Relaxed structures: Zr5AlSn2

One point defect at a time was put into Zr5AlSn2: Al vacancy; Sn-on-Zr antisite (15-fold site); Zr-on-Sn antisite. The perfect cell has 32 atoms. Its lattice was held, and the atoms relaxed.

Zr5AlSn2 (C2/c), relaxed in r2SCAN+SOC:
{"group": "C2/c", "cell": {"a": 12.518, "b": 11.223, "c": 5.544, "beta": 116.29}, "sites": [["Al", "4e", 0, 0, 0.25], ["Sn", "8f", 0.1637, 0.3363, 0.1637], ["Zr", "4e", 0, 0.5, 0.25], ["Zr", "8f", 0.077, 0.2149, 0.5769], ["Zr", "8f", 0.2149, 0.077, 0.2147]]}

A neutral Al vacancy in Zr5AlSn2 (C2/c), 32-atom cell, relaxed in r2SCAN:
{"group": "C2", "cell": {"a": 12.521, "b": 11.229, "c": 11.081, "beta": 116.26}, "sites": [["Al", "2a", 0, 0, 0], ["Al", "4c", 0.0006, 0.0002, 0.2457], ["Sn", "4c", 0.1634, 0.3357, 0.7051], ["Sn", "4c", 0.1635, 0.6637, 0.9572], ["Sn", "4c", 0.1645, 0.6642, 0.4571], ["Sn", "4c", 0.1649, 0.3362, 0.2094], ["Zr", "2a", 0, 0.4986, 0], ["Zr", "2b", 0, 0.5007, 0.5], ["Zr", "4c", 0.0003, 0.4999, 0.7499], ["Zr", "4c", 0.0747, 0.7883, 0.6624], ["Zr", "4c", 0.0756, 0.2125, 0.4123], ["Zr", "4c", 0.0766, 0.2159, 0.9118], ["Zr", "4c", 0.0769, 0.7839, 0.1651], ["Zr", "4c", 0.2118, 0.0755, 0.7309], ["Zr", "4c", 0.2132, 0.9244, 0.4806], ["Zr", "4c", 0.2154, 0.9233, 0.9809], ["Zr", "4c", 0.2164, 0.0767, 0.2344]]}

A neutral Al vacancy in Zr5AlSn2 (C2/c), 32-atom cell, relaxed in PBEsol:
{"group": "C2", "cell": {"a": 12.404, "b": 11.14, "c": 10.909, "beta": 116.09}, "sites": [["Al", "2b", 0, 0.9999, 0.5], ["Al", "4c", 0.0008, 0.0002, 0.7485], ["Sn", "4c", 0.1642, 0.6644, 0.4574], ["Sn", "4c", 0.1644, 0.3354, 0.2064], ["Sn", "4c", 0.1646, 0.6643, 0.9576], ["Sn", "4c", 0.1647, 0.3357, 0.7088], ["Zr", "2a", 0, 0.4999, 0], ["Zr", "2b", 0, 0.4994, 0.5], ["Zr", "4c", 0.0004, 0.5001, 0.2497], ["Zr", "4c", 0.0746, 0.7874, 0.1613], ["Zr", "4c", 0.0753, 0.2137, 0.9133], ["Zr", "4c", 0.0763, 0.2161, 0.411], ["Zr", "4c", 0.0764, 0.7834, 0.6654], ["Zr", "4c", 0.2129, 0.075, 0.23], ["Zr", "4c", 0.2146, 0.9243, 0.982], ["Zr", "4c", 0.2156, 0.9239, 0.48], ["Zr", "4c", 0.2166, 0.0765, 0.7349]]}

A neutral Sn-on-Zr antisite (15-fold site) in Zr5AlSn2 (C2/c), 32-atom cell, relaxed in r2SCAN:
32
Lattice="-5.6144 5.6144 2.7703 5.6144 5.6144 2.7703 0 0 -11.0813" pbc="T T T"
Sn 0.734 2.284 -8.319
Sn -1.962 3.903 -8.325
Zr 3.113 4.66 -8.304
Zr 0.02 5.604 -6.932
Zr -0.829 2.4 -5.59
Zr -3.15 4.685 -5.558
Zr 3.2 6.514 -5.556
Sn -1.819 7.429 -5.571
Zr 0.842 8.777 -5.548
Sn 1.918 3.834 -5.366
Zr -0.014 5.63 -4.164
Al -0.052 11.128 -4.191
Zr 0.853 2.408 -2.755
Sn -1.828 3.796 -2.758
Zr 3.258 4.81 -2.78
Zr -3.185 6.503 -2.797
Sn 1.85 7.44 -2.756
Zr -0.846 8.789 -2.768
Al -5.582 5.627 -1.389
Zr -0.026 5.653 -1.37
Al 0.016 11.141 -1.377
Sn 1.918 3.877 -0.178
Zr -0.83 2.434 0.046
Zr -3.2 4.745 0.019
Zr 3.238 6.504 0.008
Sn -1.845 7.471 0.035
Zr 0.876 8.802 0.007
Zr 0 5.615 1.377
Al 5.591 5.616 1.411
Sn 1.861 7.429 2.747
Zr -3.281 6.575 2.822
Zr -0.838 8.807 2.771

A neutral Sn-on-Zr antisite (15-fold site) in Zr5AlSn2 (C2/c), 32-atom cell, relaxed in PBEsol:
32
Lattice="-5.5702 5.5701 2.7273 5.5702 5.5701 2.7273 0 -0.0002 -10.9088" pbc="T T T"
Sn 0.735 2.292 -8.189
Sn -1.948 3.868 -8.193
Zr 3.077 4.626 -8.177
Zr 0.021 5.562 -6.822
Zr -0.82 2.389 -5.505
Zr -3.118 4.645 -5.469
Zr 3.171 6.462 -5.468
Sn -1.81 7.374 -5.481
Zr 0.836 8.698 -5.465
Sn 1.906 3.797 -5.291
Zr -0.012 5.581 -4.1
Al -0.051 11.036 -4.127
Zr 0.84 2.4 -2.712
Sn -1.822 3.762 -2.717
Zr 3.229 4.773 -2.736
Zr -3.15 6.447 -2.747
Sn 1.84 7.381 -2.713
Zr -0.837 8.713 -2.725
Al -5.537 5.583 -1.365
Zr -0.03 5.606 -1.352
Al 0.019 11.052 -1.355
Sn 1.903 3.843 -0.166
Zr -0.822 2.419 0.044
Zr -3.165 4.711 0.017
Zr 3.205 6.453 0.007
Sn -1.84 7.415 0.033
Zr 0.864 8.72 0.011
Zr -0.003 5.575 1.358
Al 5.546 5.571 1.385
Sn 1.851 7.378 2.705
Zr -0.831 8.731 2.728
Zr -3.248 6.518 2.773

A neutral Zr-on-Sn antisite in Zr5AlSn2 (C2/c), 32-atom cell, relaxed in r2SCAN:
32
Lattice="-5.6144 5.6144 2.7703 5.6144 5.6144 2.7703 0 0 -11.0813" pbc="T T T"
Zr 0.863 2.382 -8.308
Sn -1.779 3.832 -8.33
Zr 3.123 4.769 -8.301
Al 0.003 0.003 -6.927
Zr 0.116 5.732 -6.877
Zr -0.877 2.421 -5.545
Sn 1.828 3.765 -5.513
Zr -3.187 4.744 -5.539
Zr 3.217 6.486 -5.539
Sn -1.844 7.465 -5.526
Zr 0.886 8.819 -5.533
Zr -0.048 5.583 -4.109
Al -0.008 11.206 -4.149
Zr 0.843 2.396 -2.764
Zr 3.189 4.741 -2.777
Zr -3.207 6.468 -2.769
Sn 1.83 7.448 -2.793
Zr -0.877 8.802 -2.766
Sn -1.899 3.722 -2.682
Zr -0.007 5.602 -1.431
Al 5.602 5.607 -1.389
Zr -0.853 2.407 0.03
Sn 1.846 3.758 -0.022
Zr -3.215 4.755 0.033
Zr 3.192 6.44 -0.038
Sn -1.862 7.437 -0.009
Zr 0.811 8.814 -0.033
Zr 0.109 5.714 1.349
Al 5.579 5.591 1.389
Zr 1.938 7.542 2.673
Zr -3.246 6.469 2.778
Zr -0.837 8.74 2.764

A neutral Zr-on-Sn antisite in Zr5AlSn2 (C2/c), 32-atom cell, relaxed in PBEsol:
32
Lattice="-5.5702 5.5701 2.7273 5.5702 5.5701 2.7273 0 -0.0002 -10.9088" pbc="T T T"
Zr 0.857 2.379 -8.173
Sn -1.774 3.79 -8.188
Zr 3.091 4.737 -8.169
Al 0.002 0.007 -6.818
Zr 0.104 5.681 -6.783
Zr -0.871 2.41 -5.451
Zr 3.18 6.434 -5.454
Sn 1.815 3.737 -5.431
Zr -3.156 4.708 -5.448
Sn -1.831 7.412 -5.444
Zr 0.88 8.735 -5.448
Zr -0.051 5.537 -4.053
Al -0.007 11.115 -4.083
Sn 1.815 7.389 -2.754
Zr 0.834 2.394 -2.723
Zr 3.16 4.707 -2.731
Zr -3.169 6.419 -2.727
Zr -0.868 8.729 -2.718
Sn -1.887 3.693 -2.633
Zr -0.004 5.558 -1.391
Al 5.564 5.563 -1.366
Zr -0.842 2.39 0.04
Sn 1.839 3.723 -0.017
Zr -3.187 4.719 0.044
Zr 3.16 6.39 -0.047
Sn -1.851 7.381 -0.005
Zr 0.804 8.738 -0.043
Zr 0.09 5.649 1.337
Al 5.534 5.548 1.369
Zr 1.937 7.494 2.578
Zr -3.203 6.414 2.739
Zr -0.823 8.664 2.723

A neutral Zr-on-Sn antisite in Zr5AlSn2 (C2/c), 32-atom cell, relaxed in r2SCAN+SOC:
32
Lattice="-5.6115 5.6115 2.7722 5.6115 5.6115 2.7722 0 0 -11.0889" pbc="T T T"
Zr 0.862 2.38 -8.315
Sn -1.776 3.831 -8.331
Zr 3.121 4.767 -8.307
Al 0.002 0.003 -6.932
Zr 0.119 5.732 -6.881
Zr -0.876 2.419 -5.548
Sn 1.828 3.764 -5.516
Zr -3.187 4.742 -5.543
Zr 3.215 6.483 -5.542
Sn -1.842 7.462 -5.528
Zr 0.888 8.817 -5.536
Al -0.009 11.2 -4.152
Zr -0.048 5.58 -4.112
Zr 0.842 2.394 -2.766
Zr 3.188 4.738 -2.777
Zr -3.207 6.464 -2.772
Sn 1.829 7.443 -2.796
Zr -0.876 8.797 -2.767
Sn -1.897 3.721 -2.687
Zr -0.007 5.599 -1.431
Al 5.599 5.604 -1.39
Zr -0.858 2.407 0.031
Sn 1.845 3.756 -0.023
Zr -3.212 4.749 0.033
Zr 3.191 6.438 -0.039
Sn -1.861 7.433 -0.01
Zr 0.811 8.81 -0.034
Al 5.576 5.588 1.389
Zr 0.109 5.71 1.351
Zr 1.934 7.538 2.673
Zr -3.244 6.464 2.78
Zr -0.838 8.736 2.766
